Relaxed structures from a DFT study of the reaction Mg* + MoF6(g) → [1 Mo in Mg's place, with 4 F adsorbed]* + MgF2(g) at a top Mg atom (originally bonded to 5 O) on bare MgO(100)

They can include metastable forms and reference structures, such as a clean host or a free molecule. Learned potentials proposed many of the starting structures, and made any amorphous part.

A slab (F4Mg47MoO48), relaxed in r2SCAN+rVV10 with the first 32 atoms held:
100
Lattice="11.8655 0 0 0 11.8655 0 0 0 25" pbc="T T F"
O 1.464 1.476 6
O 4.431 1.476 6
O 7.397 1.476 6
O 10.364 1.476 6
Mg 2.948 2.96 6.04
Mg 5.915 2.96 6.04
Mg 8.881 2.96 6.04
Mg 11.847 2.96 6.04
O 1.464 4.442 6
O 4.431 4.442 6
O 7.397 4.442 6
O 10.364 4.442 6
Mg 2.948 5.926 6.04
Mg 5.915 5.926 6.04
Mg 8.881 5.926 6.04
Mg 11.847 5.926 6.04
O 1.464 7.408 6
O 4.431 7.408 6
O 7.397 7.408 6
O 10.364 7.408 6
Mg 2.948 8.892 6.04
Mg 5.915 8.892 6.04
Mg 8.881 8.892 6.04
Mg 11.847 8.892 6.04
O 1.464 10.375 6
O 4.431 10.375 6
O 7.397 10.375 6
O 10.364 10.375 6
Mg 2.948 11.859 6.04
Mg 5.915 11.859 6.04
Mg 8.881 11.859 6.04
Mg 11.847 11.859 6.04
O 5.936 2.945 8.05
O 2.973 0.012 8.146
Mg 1.486 1.492 8.138
Mg 4.474 1.532 8.148
Mg 7.36 1.5 8.093
Mg 10.372 1.468 8.112
O 11.831 2.959 8.121
Mg 1.476 4.449 8.126
Mg 7.35 4.408 8.081
Mg 10.366 4.448 8.113
O 5.93 5.912 8.145
O 8.876 5.917 8.122
O 11.829 5.932 8.114
O 2.921 5.951 8.097
Mg 1.462 7.412 8.106
Mg 4.415 7.398 8.115
Mg 7.387 7.39 8.123
Mg 10.371 7.413 8.099
O 2.94 8.904 8.109
O 5.92 8.89 8.12
O 8.883 8.881 8.119
O 11.845 8.894 8.109
Mg 1.466 10.375 8.111
Mg 4.427 10.378 8.129
Mg 7.401 10.367 8.12
Mg 10.377 10.363 8.103
O 8.882 11.856 8.124
O 11.846 11.854 8.115
O 5.923 0.012 8.201
O 2.959 2.947 8.164
O 8.861 2.956 8.158
Mg 4.452 4.4 8.203
F 7.595 1.384 10.17
O 1.446 1.462 10.217
O 10.35 1.463 10.247
Mg 0.004 2.958 10.206
Mg 8.963 2.955 10.197
O 10.328 4.449 10.249
O 1.39 4.473 10.217
F 7.557 4.529 10.177
O 4.3 4.593 10.211
Mg 5.783 5.901 10.228
Mg 11.848 5.933 10.197
Mg 2.9 5.97 10.196
Mg 8.947 6.003 10.174
O 1.447 7.429 10.228
O 10.372 7.422 10.229
O 4.415 7.452 10.223
Mg 5.906 8.843 10.201
Mg 2.943 8.891 10.195
Mg 8.885 8.874 10.198
Mg 11.857 8.891 10.195
O 7.436 10.343 10.219
O 1.453 10.368 10.23
O 4.408 10.35 10.221
O 10.388 10.354 10.228
Mg 2.88 11.821 10.207
Mg 8.971 11.761 10.182
Mg 11.863 11.86 10.197
Mg 2.92 3.098 10.346
O 7.392 7.357 10.253
Mg 5.915 11.677 10.313
O 4.405 1.402 10.488
O 6.233 3.084 12.14
O 5.969 0.37 12.278
Mo 5.073 1.867 12.257
F 3.257 2.75 12.265
F 4.614 1.775 14.065

A slab (F4Mg47MoO48), relaxed in r2SCAN+rVV10 with the first 32 atoms held:
100
Lattice="11.8655 0 0 0 11.8655 0 0 0 25" pbc="T T F"
O 1.464 1.476 6
O 4.431 1.476 6
O 7.397 1.476 6
O 10.364 1.476 6
Mg 2.948 2.96 6.04
Mg 5.915 2.96 6.04
Mg 8.881 2.96 6.04
Mg 11.847 2.96 6.04
O 1.464 4.442 6
O 4.431 4.442 6
O 7.397 4.442 6
O 10.364 4.442 6
Mg 2.948 5.926 6.04
Mg 5.915 5.926 6.04
Mg 8.881 5.926 6.04
Mg 11.847 5.926 6.04
O 1.464 7.408 6
O 4.431 7.408 6
O 7.397 7.408 6
O 10.364 7.408 6
Mg 2.948 8.892 6.04
Mg 5.915 8.892 6.04
Mg 8.881 8.892 6.04
Mg 11.847 8.892 6.04
O 1.464 10.375 6
O 4.431 10.375 6
O 7.397 10.375 6
O 10.364 10.375 6
Mg 2.948 11.859 6.04
Mg 5.915 11.859 6.04
Mg 8.881 11.859 6.04
Mg 11.847 11.859 6.04
Mg 1.485 1.48 8.143
Mg 4.461 1.511 8.132
Mg 7.362 1.505 8.088
Mg 10.376 1.466 8.108
O 5.93 2.942 8.051
O 11.832 2.966 8.114
Mg 7.35 4.406 8.084
Mg 1.475 4.451 8.121
Mg 10.369 4.451 8.109
O 2.924 5.947 8.096
O 5.932 5.909 8.149
O 8.871 5.911 8.129
O 11.832 5.929 8.116
Mg 1.464 7.415 8.108
Mg 4.415 7.406 8.115
Mg 7.387 7.393 8.126
Mg 10.372 7.414 8.101
O 2.944 8.901 8.111
O 5.923 8.89 8.119
O 8.882 8.88 8.119
O 11.842 8.888 8.104
Mg 1.469 10.378 8.116
Mg 4.42 10.386 8.149
Mg 7.401 10.367 8.121
Mg 10.378 10.363 8.104
O 8.88 11.86 8.121
O 11.842 11.857 8.113
O 2.968 0.01 8.155
O 5.921 0.024 8.207
O 2.968 2.945 8.158
O 8.862 2.962 8.153
Mg 4.461 4.406 8.189
F 7.593 1.409 10.154
O 1.425 1.5 10.205
O 10.347 1.463 10.242
Mg 0.011 2.961 10.198
Mg 8.983 2.952 10.18
O 1.415 4.463 10.228
F 7.556 4.502 10.232
O 10.338 4.45 10.247
O 4.304 4.585 10.209
Mg 5.776 5.915 10.227
Mg 11.856 5.933 10.199
Mg 2.903 5.969 10.196
Mg 8.949 6.002 10.18
O 1.448 7.421 10.227
O 4.414 7.447 10.222
O 10.372 7.419 10.229
Mg 2.945 8.895 10.204
Mg 5.903 8.858 10.204
Mg 8.886 8.878 10.199
Mg 11.856 8.89 10.192
O 1.43 10.348 10.203
O 4.441 10.345 10.231
O 7.442 10.354 10.218
O 10.382 10.355 10.225
Mg 8.971 11.765 10.183
Mg 11.859 11.861 10.202
Mg 2.973 3.076 10.256
O 7.391 7.355 10.256
Mg 5.946 11.72 10.302
Mg 2.828 11.793 10.319
O 4.287 1.37 10.571
F 2.921 0.189 12.303
O 6.164 0.526 12.272
Mo 4.601 1.253 12.489
O 4.683 2.914 12.794
F 4.283 0.688 14.249

A slab (F4Mg47MoO48), relaxed in r2SCAN+rVV10 with the first 32 atoms held:
100
Lattice="11.8655 0 0 0 11.8655 0 0 0 25" pbc="T T F"
O 1.464 1.476 6
O 4.431 1.476 6
O 7.397 1.476 6
O 10.364 1.476 6
Mg 2.948 2.96 6.04
Mg 5.915 2.96 6.04
Mg 8.881 2.96 6.04
Mg 11.847 2.96 6.04
O 1.464 4.442 6
O 4.431 4.442 6
O 7.397 4.442 6
O 10.364 4.442 6
Mg 2.948 5.926 6.04
Mg 5.915 5.926 6.04
Mg 8.881 5.926 6.04
Mg 11.847 5.926 6.04
O 1.464 7.408 6
O 4.431 7.408 6
O 7.397 7.408 6
O 10.364 7.408 6
Mg 2.948 8.892 6.04
Mg 5.915 8.892 6.04
Mg 8.881 8.892 6.04
Mg 11.847 8.892 6.04
O 1.464 10.375 6
O 4.431 10.375 6
O 7.397 10.375 6
O 10.364 10.375 6
Mg 2.948 11.859 6.04
Mg 5.915 11.859 6.04
Mg 8.881 11.859 6.04
Mg 11.847 11.859 6.04
O 5.938 2.947 8.044
Mg 4.466 1.528 8.138
Mg 7.358 1.501 8.091
Mg 10.378 1.466 8.108
O 11.828 2.961 8.119
Mg 7.347 4.405 8.083
Mg 10.367 4.448 8.111
Mg 1.471 4.453 8.117
O 5.929 5.909 8.149
O 8.869 5.908 8.128
O 11.824 5.934 8.11
O 2.919 5.955 8.095
Mg 1.46 7.417 8.104
Mg 4.413 7.403 8.111
Mg 7.385 7.387 8.123
Mg 10.371 7.413 8.099
O 2.94 8.904 8.109
O 5.923 8.887 8.119
O 8.884 8.877 8.117
O 11.844 8.893 8.108
Mg 1.476 10.386 8.122
Mg 4.416 10.389 8.137
Mg 7.407 10.359 8.11
Mg 10.382 10.361 8.103
O 8.882 11.858 8.126
O 11.844 11.853 8.116
O 2.975 0.014 8.165
O 5.935 0.009 8.196
Mg 1.5 1.482 8.151
O 2.956 2.958 8.162
O 8.859 2.953 8.161
Mg 4.451 4.4 8.204
F 7.585 1.379 10.206
O 1.449 1.472 10.208
O 10.351 1.46 10.246
Mg 8.978 2.949 10.187
Mg 0.005 2.958 10.203
O 10.327 4.447 10.248
O 1.378 4.488 10.207
F 7.549 4.494 10.228
O 4.293 4.603 10.216
Mg 5.77 5.913 10.228
Mg 11.843 5.939 10.192
Mg 2.895 5.984 10.192
Mg 8.942 5.995 10.179
O 1.443 7.43 10.225
O 10.368 7.417 10.229
O 4.411 7.456 10.221
Mg 5.902 8.84 10.198
Mg 2.943 8.895 10.195
Mg 8.89 8.868 10.195
Mg 11.856 8.89 10.195
O 7.453 10.332 10.215
O 1.439 10.353 10.234
O 4.424 10.353 10.208
O 10.388 10.35 10.227
Mg 8.981 11.757 10.18
Mg -0.001 11.86 10.198
O 4.511 1.511 10.342
Mg 2.884 3.149 10.336
O 7.388 7.348 10.256
Mg 5.958 11.643 10.279
Mg 2.844 11.784 10.379
Mo 4.75 1.585 12.164
O 5.89 0.274 12.293
F 3.079 2.736 12.272
F 3.267 0.262 12.445
O 5.63 2.863 12.831

A slab (F4Mg47MoO48), relaxed in r2SCAN+rVV10 with the first 32 atoms held:
100
Lattice="11.8655 0 0 0 11.8655 0 0 0 25" pbc="T T F"
O 1.464 1.476 6
O 4.431 1.476 6
O 7.397 1.476 6
O 10.364 1.476 6
Mg 2.948 2.96 6.04
Mg 5.915 2.96 6.04
Mg 8.881 2.96 6.04
Mg 11.847 2.96 6.04
O 1.464 4.442 6
O 4.431 4.442 6
O 7.397 4.442 6
O 10.364 4.442 6
Mg 2.948 5.926 6.04
Mg 5.915 5.926 6.04
Mg 8.881 5.926 6.04
Mg 11.847 5.926 6.04
O 1.464 7.408 6
O 4.431 7.408 6
O 7.397 7.408 6
O 10.364 7.408 6
Mg 2.948 8.892 6.04
Mg 5.915 8.892 6.04
Mg 8.881 8.892 6.04
Mg 11.847 8.892 6.04
O 1.464 10.375 6
O 4.431 10.375 6
O 7.397 10.375 6
O 10.364 10.375 6
Mg 2.948 11.859 6.04
Mg 5.915 11.859 6.04
Mg 8.881 11.859 6.04
Mg 11.847 11.859 6.04
O 5.932 0.01 8.149
O 8.871 0.008 8.129
Mg 1.475 1.467 8.121
Mg 7.35 1.513 8.084
Mg 10.369 1.468 8.109
O 5.93 2.976 8.051
O 11.832 2.953 8.114
Mg 1.485 4.438 8.143
Mg 4.461 4.408 8.132
Mg 7.362 4.413 8.088
Mg 10.376 4.452 8.108
O 8.88 5.924 8.121
O 11.842 5.927 8.114
Mg 1.47 7.405 8.117
Mg 4.42 7.398 8.149
Mg 7.401 7.417 8.121
Mg 10.378 7.421 8.104
O 2.943 8.883 8.111
O 5.923 8.894 8.119
O 8.882 8.904 8.119
O 11.842 8.895 8.104
Mg 1.464 10.369 8.107
Mg 4.415 10.378 8.115
Mg 7.387 10.392 8.126
Mg 10.372 10.37 8.101
O 2.924 11.837 8.096
O 11.832 11.855 8.116
Mg 4.461 1.512 8.19
O 2.968 2.973 8.158
O 8.863 2.957 8.153
O 2.968 5.908 8.155
O 5.921 5.894 8.207
Mg 5.775 0.003 10.227
O 4.304 1.333 10.209
F 7.556 1.419 10.233
O 1.415 1.456 10.228
O 10.338 1.468 10.246
Mg 0.011 2.957 10.198
Mg 8.983 2.966 10.18
O 1.426 4.418 10.205
F 7.594 4.509 10.154
O 10.348 4.456 10.242
Mg 11.859 5.922 10.202
Mg 8.971 6.018 10.183
O 1.43 7.436 10.204
O 4.44 7.439 10.23
O 7.442 7.43 10.218
O 10.382 7.429 10.225
Mg 2.945 8.888 10.204
Mg 5.903 8.926 10.204
Mg 8.887 8.906 10.199
Mg 11.856 8.893 10.192
O 4.414 10.337 10.222
O 1.448 10.363 10.227
O 10.372 10.365 10.229
Mg 2.903 11.815 10.196
Mg 8.949 11.782 10.179
Mg 11.856 11.851 10.198
Mg 2.972 2.843 10.255
Mg 2.828 5.991 10.323
Mg 5.945 6.065 10.303
O 7.391 10.43 10.256
O 4.287 4.547 10.572
O 6.165 5.398 12.272
F 2.926 5.727 12.305
Mo 4.606 4.66 12.488
O 4.697 2.999 12.787
F 4.282 5.213 14.251

A slab (F4Mg47MoO48), relaxed in r2SCAN+rVV10 with the first 32 atoms held:
100
Lattice="11.8655 0 0 0 11.8655 0 0 0 25" pbc="T T F"
O 1.464 1.476 6
O 4.431 1.476 6
O 7.397 1.476 6
O 10.364 1.476 6
Mg 2.948 2.96 6.04
Mg 5.915 2.96 6.04
Mg 8.881 2.96 6.04
Mg 11.847 2.96 6.04
O 1.464 4.442 6
O 4.431 4.442 6
O 7.397 4.442 6
O 10.364 4.442 6
Mg 2.948 5.926 6.04
Mg 5.915 5.926 6.04
Mg 8.881 5.926 6.04
Mg 11.847 5.926 6.04
O 1.464 7.408 6
O 4.431 7.408 6
O 7.397 7.408 6
O 10.364 7.408 6
Mg 2.948 8.892 6.04
Mg 5.915 8.892 6.04
Mg 8.881 8.892 6.04
Mg 11.847 8.892 6.04
O 1.464 10.375 6
O 4.431 10.375 6
O 7.397 10.375 6
O 10.364 10.375 6
Mg 2.948 11.859 6.04
Mg 5.915 11.859 6.04
Mg 8.881 11.859 6.04
Mg 11.847 11.859 6.04
O 5.9 2.973 8.046
O 2.954 0 8.124
O 5.906 0.006 8.147
Mg 1.474 1.48 8.128
Mg 4.47 1.519 8.095
Mg 10.362 1.464 8.114
O 8.868 2.967 8.147
O 11.848 2.957 8.122
Mg 1.474 4.447 8.137
Mg 4.454 4.419 8.095
Mg 7.354 4.404 8.095
Mg 10.351 4.434 8.124
O 2.942 5.932 8.133
O 8.874 5.919 8.124
O 11.836 5.923 8.12
Mg 1.46 7.414 8.11
Mg 4.426 7.4 8.137
Mg 7.394 7.4 8.128
Mg 10.369 7.414 8.101
O 2.95 8.903 8.12
O 5.916 8.891 8.122
O 8.884 8.88 8.116
O 11.843 8.895 8.103
Mg 1.46 10.37 8.101
Mg 4.439 10.387 8.124
Mg 7.409 10.377 8.114
Mg 10.367 10.372 8.106
O 8.9 11.839 8.105
O 11.858 11.855 8.116
Mg 7.361 1.512 8.188
O 2.97 2.957 8.188
O 5.916 5.904 8.188
F 4.282 4.591 10.117
Mg 6.031 0.003 10.217
F 4.319 1.348 10.183
O 7.524 1.35 10.246
O 1.483 1.452 10.25
O 10.411 1.462 10.23
Mg 8.871 2.842 10.217
Mg 11.827 2.959 10.2
O 1.432 4.446 10.226
F 7.525 4.555 10.183
Mg 11.837 5.926 10.2
Mg 8.96 5.991 10.178
O 4.428 7.441 10.226
O 7.422 7.39 10.25
O 10.375 7.419 10.229
O 1.423 7.451 10.203
Mg 2.947 8.902 10.2
Mg 5.915 8.912 10.2
Mg 8.885 8.892 10.196
Mg 11.842 8.897 10.187
O 7.411 10.328 10.23
O 1.455 10.364 10.229
O 10.377 10.362 10.233
Mg 2.882 11.779 10.178
Mg 8.923 11.816 10.194
Mg 11.847 11.854 10.196
Mg 2.859 2.954 10.338
O 10.322 4.435 10.255
Mg 2.828 6.045 10.288
Mg 5.92 6.014 10.338
O 4.438 10.417 10.255
O 3.655 3.166 12.277
O 5.706 5.218 12.277
O 3.013 5.861 12.398
Mo 4.174 4.699 12.92
F 4.246 4.626 14.768

A slab (F4Mg47MoO48), relaxed in r2SCAN+rVV10 with the first 32 atoms held:
100
Lattice="11.8655 0 0 0 11.8655 0 0 0 25" pbc="T T F"
O 1.464 1.476 6
O 4.431 1.476 6
O 7.397 1.476 6
O 10.364 1.476 6
Mg 2.948 2.96 6.04
Mg 5.915 2.96 6.04
Mg 8.881 2.96 6.04
Mg 11.847 2.96 6.04
O 1.464 4.442 6
O 4.431 4.442 6
O 7.397 4.442 6
O 10.364 4.442 6
Mg 2.948 5.926 6.04
Mg 5.915 5.926 6.04
Mg 8.881 5.926 6.04
Mg 11.847 5.926 6.04
O 1.464 7.408 6
O 4.431 7.408 6
O 7.397 7.408 6
O 10.364 7.408 6
Mg 2.948 8.892 6.04
Mg 5.915 8.892 6.04
Mg 8.881 8.892 6.04
Mg 11.847 8.892 6.04
O 1.464 10.375 6
O 4.431 10.375 6
O 7.397 10.375 6
O 10.364 10.375 6
Mg 2.948 11.859 6.04
Mg 5.915 11.859 6.04
Mg 8.881 11.859 6.04
Mg 11.847 11.859 6.04
Mg 1.479 1.479 8.124
Mg 4.459 1.512 8.091
Mg 7.358 1.503 8.084
Mg 10.371 1.466 8.104
O 5.92 2.959 8.05
O 8.879 2.959 8.13
O 11.841 2.959 8.12
Mg 1.479 4.439 8.125
Mg 4.459 4.407 8.091
Mg 7.358 4.416 8.084
Mg 10.371 4.452 8.104
O 2.939 5.938 8.114
O 8.886 5.93 8.12
O 11.842 5.931 8.114
Mg 1.464 7.417 8.103
Mg 10.366 7.42 8.103
O 2.957 8.892 8.137
O 8.869 8.892 8.139
O 11.845 8.892 8.106
Mg 1.464 10.367 8.103
Mg 10.366 10.364 8.103
O 2.939 11.845 8.115
O 8.886 11.854 8.12
O 11.842 11.852 8.114
O 5.919 0.027 8.185
O 2.957 2.959 8.153
O 5.919 5.891 8.185
Mg 4.445 7.385 8.16
Mg 7.378 7.387 8.158
O 5.914 8.892 8.16
Mg 4.444 10.398 8.16
Mg 7.378 10.396 8.158
F 4.232 1.343 10.061
F 7.65 1.423 10.097
F 7.649 4.496 10.097
F 4.232 4.575 10.061
O 1.436 1.449 10.218
O 10.367 1.467 10.237
Mg 8.989 2.959 10.173
Mg 11.858 2.959 10.203
O 1.436 4.47 10.218
O 10.367 4.451 10.238
Mg 11.848 5.93 10.197
Mg 2.85 6.002 10.192
Mg 8.97 6.008 10.184
O 1.441 7.429 10.227
O 10.382 7.426 10.229
Mg 2.945 8.892 10.224
Mg 5.907 8.891 10.247
Mg 8.879 8.892 10.224
Mg 11.848 8.892 10.195
O 1.441 10.355 10.227
O 10.382 10.358 10.229
Mg 2.85 11.782 10.192
Mg 8.97 11.777 10.184
Mg 11.848 11.854 10.197
O 4.414 7.383 10.291
O 7.411 7.371 10.29
O 4.414 10.4 10.291
O 7.411 10.412 10.29
Mg 2.837 2.959 10.388
Mg 5.899 0.053 10.512
Mg 5.9 5.862 10.512
O 5.955 1.417 12.038
O 5.956 4.498 12.038
O 3.507 2.958 12.225
Mo 5.24 2.957 12.672
O 5.382 2.958 14.366

A slab (F4Mg47MoO48), relaxed in r2SCAN+rVV10 with the first 32 atoms held:
100
Lattice="11.8655 0 0 0 11.8655 0 0 0 25" pbc="T T F"
O 1.464 1.476 6
O 4.431 1.476 6
O 7.397 1.476 6
O 10.364 1.476 6
Mg 2.948 2.96 6.04
Mg 5.915 2.96 6.04
Mg 8.881 2.96 6.04
Mg 11.847 2.96 6.04
O 1.464 4.442 6
O 4.431 4.442 6
O 7.397 4.442 6
O 10.364 4.442 6
Mg 2.948 5.926 6.04
Mg 5.915 5.926 6.04
Mg 8.881 5.926 6.04
Mg 11.847 5.926 6.04
O 1.464 7.408 6
O 4.431 7.408 6
O 7.397 7.408 6
O 10.364 7.408 6
Mg 2.948 8.892 6.04
Mg 5.915 8.892 6.04
Mg 8.881 8.892 6.04
Mg 11.847 8.892 6.04
O 1.464 10.375 6
O 4.431 10.375 6
O 7.397 10.375 6
O 10.364 10.375 6
Mg 2.948 11.859 6.04
Mg 5.915 11.859 6.04
Mg 8.881 11.859 6.04
Mg 11.847 11.859 6.04
O 8.871 0.003 8.131
Mg 1.478 1.486 8.128
Mg 4.46 1.525 8.093
Mg 7.362 1.512 8.074
Mg 10.373 1.47 8.107
O 5.929 2.943 8.057
O 11.831 2.95 8.12
Mg 7.346 4.416 8.095
Mg 1.486 4.462 8.139
Mg 10.373 4.457 8.112
O 2.941 5.931 8.126
O 8.877 5.916 8.123
O 11.832 5.931 8.11
Mg 1.473 7.401 8.12
Mg 4.415 7.385 8.14
Mg 7.387 7.394 8.13
Mg 10.374 7.413 8.104
O 2.942 8.908 8.108
O 5.924 8.909 8.117
O 8.883 8.9 8.117
O 11.841 8.899 8.103
Mg 1.46 10.364 8.103
Mg 4.418 10.363 8.111
Mg 7.404 10.365 8.107
Mg 10.378 10.362 8.102
O 2.958 11.862 8.122
O 11.841 11.858 8.119
O 5.93 0.014 8.158
O 2.967 2.943 8.177
O 8.859 2.944 8.159
Mg 4.456 4.419 8.249
O 5.929 5.904 8.182
F 4.401 1.27 10.169
O 1.468 1.453 10.222
O 10.34 1.465 10.25
Mg -0.001 2.97 10.204
Mg 8.984 2.973 10.184
O 1.385 4.449 10.202
F 7.599 4.474 10.17
O 10.341 4.452 10.241
Mg 11.855 5.935 10.207
Mg 8.945 6.01 10.192
O 1.426 7.447 10.2
O 7.425 7.412 10.216
O 10.373 7.425 10.224
O 4.424 7.488 10.188
Mg 2.941 8.882 10.206
Mg 5.905 8.869 10.204
Mg 8.886 8.879 10.198
Mg 11.853 8.886 10.194
O 1.449 10.367 10.223
O 4.422 10.396 10.24
O 7.411 10.401 10.248
O 10.38 10.36 10.228
Mg 2.866 11.79 10.186
Mg 5.902 11.751 10.181
Mg 8.971 11.768 10.178
Mg 11.861 11.853 10.199
F 7.515 1.36 10.252
Mg 2.879 3.036 10.312
O 4.298 4.543 10.332
Mg 5.846 5.996 10.347
Mg 2.867 6.015 10.373
F 3.472 2.894 12.159
O 5.909 5.46 12.265
O 3.078 5.865 12.449
Mo 4.354 4.673 12.58
O 4.479 4.19 14.201
